Relaxed structures from a DFT study of gaseous Al(EtCp)Me; name: (ethylcyclopentadienyl)(methyl)aluminium

They can include metastable forms and fragments. An ion may have rearranged or come apart. Learned potentials proposed many of the starting structures.

The neutral form of Al(EtCp)Me (1 Al, 8 C and 12 H atoms, doublet), relaxed in ωB97X-D3(BJ):
21
pbc="F F F"
Al -0.313 1.694 -0.903
C -0.726 -0.495 -1.282
C -0.296 -0.322 0.064
C 0.959 -0.879 0.681
C 0.731 -2.268 1.288
C -1.286 0.462 0.72
C -2.365 0.683 -0.194
C -2.021 0.096 -1.422
H -0.182 -1.044 -2.052
H 1.323 -0.188 1.458
H 1.751 -0.932 -0.083
H 1.657 -2.662 1.735
H -0.04 -2.232 2.074
H 0.39 -2.981 0.521
H -1.25 0.78 1.763
H -3.257 1.276 0.008
H -2.598 0.151 -2.345
C 1.599 2.151 -0.56
H 1.85 3.142 -0.969
H 2.267 1.407 -1.026
H 1.807 2.163 0.524

The cation of Al(EtCp)Me (1 Al, 8 C and 12 H atoms, charge +1, singlet), relaxed in ωB97X-D3(BJ):
21
pbc="F F F"
Al -0.023 1.131 -0.383
C -1.036 -0.608 -1.018
C -0.744 -0.73 0.382
C 0.118 -1.786 1.027
C 1.534 -1.846 0.448
C -1.391 0.367 1.04
C -2.097 1.142 0.06
C -1.881 0.534 -1.212
H -0.69 -1.282 -1.803
H -0.386 -2.757 0.899
H 0.154 -1.596 2.111
H 2.124 -2.633 0.939
H 1.524 -2.066 -0.631
H 2.07 -0.893 0.602
H -1.359 0.569 2.112
H -2.685 2.04 0.253
H -2.276 0.884 -2.167
C 1.526 2.219 -0.628
H 1.247 3.211 -1.016
H 2.216 1.745 -1.343
H 2.054 2.355 0.329

The anion of Al(EtCp)Me (1 Al, 8 C and 12 H atoms, charge -1, singlet), relaxed in ωB97X-D3(BJ):
21
pbc="F F F"
Al -1.862 0.237 -0.592
C 0.628 0.509 -0.707
C 0.936 -0.07 0.552
C 1.533 -1.439 0.768
C 0.668 -2.361 1.636
C 0.545 0.847 1.553
C -0.011 1.987 0.929
C 0.047 1.799 -0.474
H 0.867 0.077 -1.683
H 1.695 -1.913 -0.216
H 2.536 -1.346 1.229
H 1.127 -3.36 1.753
H -0.332 -2.476 1.191
H 0.526 -1.932 2.642
H 0.585 0.669 2.631
H -0.429 2.859 1.438
H -0.237 2.524 -1.24
C -2.14 0.758 -2.567
H -1.224 0.804 -3.186
H -2.85 0.062 -3.057
H -2.61 1.764 -2.602
